Relaxed structures from a DFT study of SiCl2CH2CHCH2 adsorbed on Co/Si-terminated CoSi(100)

They can include metastable forms and reference structures, such as a clean host or a free molecule. Learned potentials proposed many of the starting structures, and made any amorphous part.

A slab (C3Cl2Co48H5Si49), relaxed in rev-vdW-DF2 with the first 48 atoms held:
107
Lattice="12.4992 0 0 -3.1248 9.3744 0 0 0 25" pbc="T T F"
Co 0 2.219 6
Co 6.25 2.219 6
Co 3.125 5.344 6
Co 9.374 5.344 6
Co 0 8.469 6
Co 6.25 8.469 6
Si 0.983 0 6.055
Si 7.232 0 6.055
Si 4.107 3.125 6.055
Si 10.357 3.125 6.055
Si 0.983 6.25 6.055
Si 7.232 6.25 6.055
Si 4.687 0.58 6.874
Si 10.937 0.58 6.874
Co 2.468 1.562 6.929
Co 8.718 1.562 6.929
Si 1.562 3.704 6.874
Si 7.812 3.704 6.874
Co -0.657 4.687 6.929
Co 5.593 4.687 6.929
Si -1.562 6.829 6.874
Si 4.687 6.829 6.874
Co 2.468 7.812 6.929
Co 8.718 7.812 6.929
Co 4.687 2.468 8.21
Co 10.937 2.468 8.21
Co 1.562 5.593 8.21
Co 7.812 5.593 8.21
Co -1.562 8.718 8.21
Co 4.687 8.718 8.21
Si 0.58 1.562 8.264
Si 6.829 1.562 8.264
Si 3.704 4.687 8.264
Si 9.954 4.687 8.264
Si 0.58 7.812 8.264
Si 6.829 7.812 8.264
Co 5.344 0 9.139
Co 11.594 0 9.139
Si 3.125 0.983 9.084
Si 9.374 0.983 9.084
Co 2.219 3.125 9.139
Co 8.469 3.125 9.139
Si 0 4.107 9.084
Si 6.25 4.107 9.084
Co -0.906 6.25 9.139
Co 5.344 6.25 9.139
Si 3.125 7.232 9.084
Si 9.374 7.232 9.084
Co 0.007 2.206 10.437
Co 6.266 2.216 10.429
Co 3.139 5.334 10.421
Co 9.378 5.344 10.438
Co 0.015 8.475 10.422
Co 6.268 8.469 10.431
Si 0.991 0 10.488
Si 7.233 0 10.481
Si 4.115 3.13 10.488
Si 10.359 3.122 10.486
Si 0.986 6.25 10.476
Si 7.232 6.252 10.501
Si 4.71 0.565 11.294
Si 10.963 0.588 11.305
Co 2.49 1.561 11.335
Co 8.74 1.567 11.298
Si 1.59 3.687 11.318
Si 7.82 3.696 11.338
Co -0.653 4.657 11.287
Co 5.611 4.654 11.316
Si -1.558 6.826 11.288
Si 4.689 6.793 11.304
Co 2.48 7.777 11.308
Co 8.716 7.828 11.349
Co 4.732 2.48 12.604
Co 1.602 5.602 12.58
Co 7.843 5.618 12.634
Co -1.519 8.721 12.609
Co 4.695 8.703 12.584
Co 11.021 2.467 12.717
Si 0.656 1.49 12.793
Si 6.842 1.555 12.845
Si 9.965 4.673 12.811
Si 6.846 7.764 12.839
Si 3.713 4.637 12.884
Si 0.615 7.78 12.853
Si 9.347 0.845 13.334
Si 3.248 0.897 13.444
Si 0.071 4.128 13.384
Co -0.928 6.208 13.391
Co 5.318 6.181 13.424
Co 2.224 9.308 13.397
Co 8.49 3.013 13.499
Si 6.336 4.07 13.487
Si 3.206 7.16 13.475
Si 9.467 7.178 13.456
Co 11.537 0.001 13.556
Co 2.2 2.996 13.581
Si 11.292 2.047 14.94
C 2.587 3.496 15.543
C 1.57 2.526 15.607
H 3.621 3.21 15.749
H 2.343 4.543 15.746
H 1.864 1.489 15.804
Cl 9.44 2.822 15.84
Cl 11.381 0.021 15.924
C 0.157 2.841 16.022
H -0.014 3.933 16.045
H -0.022 2.466 17.047

A slab (C3Cl2Co48H5Si49), relaxed in rev-vdW-DF2 with the first 48 atoms held:
107
Lattice="12.4992 0 0 -3.1248 9.3744 0 0 0 25" pbc="T T F"
Co 0 2.219 6
Co 6.25 2.219 6
Co 3.125 5.344 6
Co 9.374 5.344 6
Co 0 8.469 6
Co 6.25 8.469 6
Si 0.983 0 6.055
Si 7.232 0 6.055
Si 4.107 3.125 6.055
Si 10.357 3.125 6.055
Si 0.983 6.25 6.055
Si 7.232 6.25 6.055
Si 4.687 0.58 6.874
Si 10.937 0.58 6.874
Co 2.468 1.562 6.929
Co 8.718 1.562 6.929
Si 1.562 3.704 6.874
Si 7.812 3.704 6.874
Co -0.657 4.687 6.929
Co 5.593 4.687 6.929
Si -1.562 6.829 6.874
Si 4.687 6.829 6.874
Co 2.468 7.812 6.929
Co 8.718 7.812 6.929
Co 4.687 2.468 8.21
Co 10.937 2.468 8.21
Co 1.562 5.593 8.21
Co 7.812 5.593 8.21
Co -1.562 8.718 8.21
Co 4.687 8.718 8.21
Si 0.58 1.562 8.264
Si 6.829 1.562 8.264
Si 3.704 4.687 8.264
Si 9.954 4.687 8.264
Si 0.58 7.812 8.264
Si 6.829 7.812 8.264
Co 5.344 0 9.139
Co 11.594 0 9.139
Si 3.125 0.983 9.084
Si 9.374 0.983 9.084
Co 2.219 3.125 9.139
Co 8.469 3.125 9.139
Si 0 4.107 9.084
Si 6.25 4.107 9.084
Co -0.906 6.25 9.139
Co 5.344 6.25 9.139
Si 3.125 7.232 9.084
Si 9.374 7.232 9.084
Co 0.011 2.217 10.429
Co 6.259 2.22 10.43
Co 3.136 5.345 10.419
Co 9.385 5.34 10.428
Co 0.011 8.463 10.428
Co 6.273 8.472 10.415
Si 7.236 0.011 10.471
Si 4.112 3.122 10.498
Si 10.356 3.126 10.495
Si 0.985 6.243 10.498
Si 7.233 6.252 10.493
Si -2.142 9.37 10.495
Si 4.712 0.557 11.327
Si 10.945 0.571 11.307
Co 2.485 1.533 11.304
Co 8.732 1.541 11.304
Si 1.574 3.693 11.307
Si 7.805 3.687 11.319
Co -0.636 4.66 11.316
Co 5.597 4.677 11.334
Si -1.559 6.817 11.307
Si 4.71 6.826 11.274
Co 2.47 7.807 11.332
Co 8.737 7.788 11.315
Co 4.737 2.451 12.619
Co 10.975 2.494 12.616
Co 1.621 5.604 12.626
Co 7.843 5.608 12.601
Co -1.508 8.743 12.625
Co 4.732 8.735 12.551
Si 6.85 1.505 12.848
Si 0.599 1.55 12.845
Si 9.965 4.666 12.839
Si 0.598 7.779 12.821
Si 3.757 4.631 12.876
Si 6.85 7.791 12.874
Si 3.212 0.939 13.443
Co 2.222 3.056 13.417
Co 8.432 3.064 13.429
Co -0.922 6.193 13.412
Si 3.245 7.144 13.412
Co 8.454 9.324 13.413
Si 9.461 0.938 13.46
Si 0.1 4.064 13.474
Si 6.324 4.096 13.527
Co 5.338 6.19 13.462
Si 9.459 7.193 13.478
Co 2.249 9.214 13.608
C 5.129 0.176 15.587
Si 5.154 6.693 15.623
C 2.736 8.324 15.57
H 2.137 7.426 15.783
H 4.732 9.146 15.771
H 4.088 0.146 15.922
H 5.658 1.095 15.863
C 4.16 8.258 16.09
Cl 6.992 6.991 16.61
Cl 4.169 5.179 16.73
H 4.116 8.278 17.195

A slab (C3Cl2Co48H5Si49), relaxed in rev-vdW-DF2 with the first 48 atoms held:
107
Lattice="12.4992 0 0 -3.1248 9.3744 0 0 0 25" pbc="T T F"
Co 0 2.219 6
Co 6.25 2.219 6
Co 3.125 5.344 6
Co 9.374 5.344 6
Co 0 8.469 6
Co 6.25 8.469 6
Si 0.983 0 6.055
Si 7.232 0 6.055
Si 4.107 3.125 6.055
Si 10.357 3.125 6.055
Si 0.983 6.25 6.055
Si 7.232 6.25 6.055
Si 4.687 0.58 6.874
Si 10.937 0.58 6.874
Co 2.468 1.562 6.929
Co 8.718 1.562 6.929
Si 1.562 3.704 6.874
Si 7.812 3.704 6.874
Co -0.657 4.687 6.929
Co 5.593 4.687 6.929
Si -1.562 6.829 6.874
Si 4.687 6.829 6.874
Co 2.468 7.812 6.929
Co 8.718 7.812 6.929
Co 4.687 2.468 8.21
Co 10.937 2.468 8.21
Co 1.562 5.593 8.21
Co 7.812 5.593 8.21
Co -1.562 8.718 8.21
Co 4.687 8.718 8.21
Si 0.58 1.562 8.264
Si 6.829 1.562 8.264
Si 3.704 4.687 8.264
Si 9.954 4.687 8.264
Si 0.58 7.812 8.264
Si 6.829 7.812 8.264
Co 5.344 0 9.139
Co 11.594 0 9.139
Si 3.125 0.983 9.084
Si 9.374 0.983 9.084
Co 2.219 3.125 9.139
Co 8.469 3.125 9.139
Si 0 4.107 9.084
Si 6.25 4.107 9.084
Co -0.906 6.25 9.139
Co 5.344 6.25 9.139
Si 3.125 7.232 9.084
Si 9.374 7.232 9.084
Co -0.002 2.222 10.449
Co 6.263 2.211 10.43
Co 3.141 5.334 10.413
Co 9.38 5.345 10.436
Co 0.013 8.456 10.419
Co 6.271 8.476 10.437
Si 4.112 3.116 10.49
Si 10.359 3.135 10.495
Si 0.982 6.251 10.478
Si 7.233 6.257 10.496
Si -2.134 9.368 10.488
Si 4.106 9.37 10.48
Si 4.692 0.558 11.301
Si 10.973 0.595 11.309
Co 2.498 1.523 11.299
Co 8.733 1.567 11.306
Si 1.587 3.689 11.28
Si 7.824 3.693 11.328
Co 5.612 4.656 11.301
Si -1.545 6.819 11.318
Si 4.691 6.802 11.301
Co 2.482 7.779 11.303
Co 8.721 7.821 11.337
Co -0.665 4.683 11.357
Co 4.734 2.483 12.618
Co 1.617 5.606 12.569
Co 7.835 5.606 12.63
Co -1.516 8.704 12.608
Co 4.695 8.703 12.588
Co 10.987 2.511 12.737
Si 0.645 1.504 12.821
Si 6.836 1.53 12.814
Si 3.729 4.673 12.842
Si 9.931 4.714 12.788
Si 0.601 7.764 12.84
Si 6.864 7.758 12.868
Si 9.402 0.798 13.31
Co 2.223 3.061 13.38
Si 0.152 4.051 13.425
Si 6.309 4.067 13.449
Co 5.324 6.187 13.417
Co 2.196 9.308 13.406
Si 3.218 0.925 13.473
Co 8.512 2.981 13.531
Si 3.195 7.172 13.478
Si 9.433 7.217 13.47
Co 8.434 9.35 13.517
Co -0.914 6.152 13.576
Si 10.468 2.808 14.936
C -0.532 5.253 15.512
C -0.74 6.661 15.534
H 0.508 4.939 15.672
H 0.123 7.321 15.663
Cl 11.459 1.007 15.799
Cl 8.45 2.522 15.89
C 10.935 4.292 16.045
H -1.663 7.044 15.981
H 9.976 4.816 16.199
H -1.247 3.89 17.024

A slab (C3Cl2Co48H5Si49), relaxed in rev-vdW-DF2 with the first 48 atoms held:
107
Lattice="12.4992 0 0 -3.1248 9.3744 0 0 0 25" pbc="T T F"
Co 0 2.219 6
Co 6.25 2.219 6
Co 3.125 5.344 6
Co 9.374 5.344 6
Co 0 8.469 6
Co 6.25 8.469 6
Si 0.983 0 6.055
Si 7.232 0 6.055
Si 4.107 3.125 6.055
Si 10.357 3.125 6.055
Si 0.983 6.25 6.055
Si 7.232 6.25 6.055
Si 4.687 0.58 6.874
Si 10.937 0.58 6.874
Co 2.468 1.562 6.929
Co 8.718 1.562 6.929
Si 1.562 3.704 6.874
Si 7.812 3.704 6.874
Co -0.657 4.687 6.929
Co 5.593 4.687 6.929
Si -1.562 6.829 6.874
Si 4.687 6.829 6.874
Co 2.468 7.812 6.929
Co 8.718 7.812 6.929
Co 4.687 2.468 8.21
Co 10.937 2.468 8.21
Co 1.562 5.593 8.21
Co 7.812 5.593 8.21
Co -1.562 8.718 8.21
Co 4.687 8.718 8.21
Si 0.58 1.562 8.264
Si 6.829 1.562 8.264
Si 3.704 4.687 8.264
Si 9.954 4.687 8.264
Si 0.58 7.812 8.264
Si 6.829 7.812 8.264
Co 5.344 0 9.139
Co 11.594 0 9.139
Si 3.125 0.983 9.084
Si 9.374 0.983 9.084
Co 2.219 3.125 9.139
Co 8.469 3.125 9.139
Si 0 4.107 9.084
Si 6.25 4.107 9.084
Co -0.906 6.25 9.139
Co 5.344 6.25 9.139
Si 3.125 7.232 9.084
Si 9.374 7.232 9.084
Co 0.018 2.228 10.429
Co 6.26 2.215 10.418
Co 3.141 5.336 10.429
Co 9.392 5.347 10.415
Co 0.015 8.465 10.427
Co 6.256 8.474 10.431
Si 0.987 -0.001 10.488
Si 7.229 0 10.504
Si 4.114 3.114 10.503
Si 10.358 3.129 10.49
Si 7.232 6.249 10.48
Si 0.984 6.253 10.492
Si 4.701 0.565 11.311
Si 10.937 0.566 11.309
Co 2.494 1.527 11.318
Co 8.721 1.552 11.326
Si 1.586 3.688 11.299
Si 7.825 3.698 11.289
Co -0.653 4.69 11.341
Co 5.613 4.656 11.316
Si -1.539 6.816 11.324
Si 4.693 6.811 11.312
Co 2.483 7.779 11.314
Co 8.725 7.794 11.291
Co 4.757 2.486 12.635
Co 10.986 2.474 12.591
Co 1.607 5.598 12.604
Co 7.856 5.614 12.585
Co -1.528 8.714 12.603
Co 4.733 8.726 12.621
Si 0.612 1.52 12.843
Si 3.731 4.66 12.848
Si 9.977 4.66 12.824
Si 6.853 7.79 12.844
Si 6.885 1.538 12.917
Si 0.591 7.756 12.882
Co 2.217 3.054 13.408
Si 0.106 4.024 13.435
Co 5.349 6.169 13.426
Si 9.426 7.197 13.418
Co 2.209 9.31 13.408
Co 8.447 9.32 13.429
Si 3.23 0.922 13.472
Si 9.459 0.962 13.502
Co 8.53 3.058 13.458
Si 6.39 4.053 13.47
Si 3.214 7.184 13.474
Co -0.933 6.118 13.591
Si 8.898 3.557 15.599
C -1.27 5.392 15.649
C -0.664 6.659 15.56
H 0.414 6.743 15.724
H 9.165 6.031 15.849
H -1.242 7.552 15.81
H -0.606 4.545 15.871
C 9.813 5.171 16.1
Cl 10.028 2.118 16.686
Cl 7.111 3.74 16.733
H 9.825 5.094 17.205

A slab (C3Cl2Co48H5Si49), relaxed in rev-vdW-DF2 with the first 48 atoms held:
107
Lattice="12.4992 0 0 -3.1248 9.3744 0 0 0 25" pbc="T T F"
Co 0 2.219 6
Co 6.25 2.219 6
Co 3.125 5.344 6
Co 9.374 5.344 6
Co 0 8.469 6
Co 6.25 8.469 6
Si 0.983 0 6.055
Si 7.232 0 6.055
Si 4.107 3.125 6.055
Si 10.357 3.125 6.055
Si 0.983 6.25 6.055
Si 7.232 6.25 6.055
Si 4.687 0.58 6.874
Si 10.937 0.58 6.874
Co 2.468 1.562 6.929
Co 8.718 1.562 6.929
Si 1.562 3.704 6.874
Si 7.812 3.704 6.874
Co -0.657 4.687 6.929
Co 5.593 4.687 6.929
Si -1.562 6.829 6.874
Si 4.687 6.829 6.874
Co 2.468 7.812 6.929
Co 8.718 7.812 6.929
Co 4.687 2.468 8.21
Co 10.937 2.468 8.21
Co 1.562 5.593 8.21
Co 7.812 5.593 8.21
Co -1.562 8.718 8.21
Co 4.687 8.718 8.21
Si 0.58 1.562 8.264
Si 6.829 1.562 8.264
Si 3.704 4.687 8.264
Si 9.954 4.687 8.264
Si 0.58 7.812 8.264
Si 6.829 7.812 8.264
Co 5.344 0 9.139
Co 11.594 0 9.139
Si 3.125 0.983 9.084
Si 9.374 0.983 9.084
Co 2.219 3.125 9.139
Co 8.469 3.125 9.139
Si 0 4.107 9.084
Si 6.25 4.107 9.084
Co -0.906 6.25 9.139
Co 5.344 6.25 9.139
Si 3.125 7.232 9.084
Si 9.374 7.232 9.084
Co 0.017 2.221 10.423
Co 6.266 2.218 10.435
Co 3.139 5.343 10.431
Co 9.375 5.325 10.439
Co 0.014 8.455 10.424
Co 6.255 8.472 10.44
Si 7.233 0.004 10.502
Si 4.106 3.125 10.483
Si 10.368 3.119 10.481
Si 7.231 6.248 10.487
Si 0.99 6.254 10.485
Si -2.138 9.373 10.479
Si 4.686 0.546 11.306
Si 10.945 0.579 11.29
Co 2.479 1.529 11.31
Si 1.583 3.696 11.292
Si 7.833 3.714 11.306
Co -0.631 4.684 11.322
Co 5.616 4.691 11.299
Si -1.545 6.811 11.305
Si 4.699 6.824 11.336
Co 2.488 7.78 11.319
Co 8.722 7.782 11.284
Co 8.718 1.581 11.354
Co 4.693 2.456 12.588
Co 10.981 2.481 12.61
Co 1.591 5.621 12.613
Co -1.517 8.711 12.591
Co 4.715 8.748 12.637
Si 10.01 4.607 12.737
Co 7.899 5.607 12.735
Si 6.843 1.512 12.841
Si 3.712 4.687 12.842
Si 0.581 7.757 12.847
Si 6.839 7.808 12.818
Si 0.62 1.533 12.865
Si 6.226 3.972 13.336
Co 2.212 3.078 13.394
Si 0.111 4.036 13.449
Si 9.442 7.26 13.391
Co 2.182 9.304 13.43
Co 8.453 9.335 13.395
Si 3.193 0.927 13.48
Si 9.471 0.932 13.461
Co 5.364 6.139 13.492
Si 3.217 7.191 13.483
Co 8.412 3.128 13.56
Co -0.984 6.109 13.608
Si 8.157 5.222 14.949
C -0.716 5.333 15.528
C -1.662 6.397 15.558
H -1.074 4.328 15.787
H 0.31 5.542 15.841
Cl 6.258 5.893 15.844
H -1.262 7.389 15.801
Cl 8.351 3.218 15.936
C 9.409 6.186 16.042
H 8.923 7.167 16.188
H 9.414 5.687 17.028
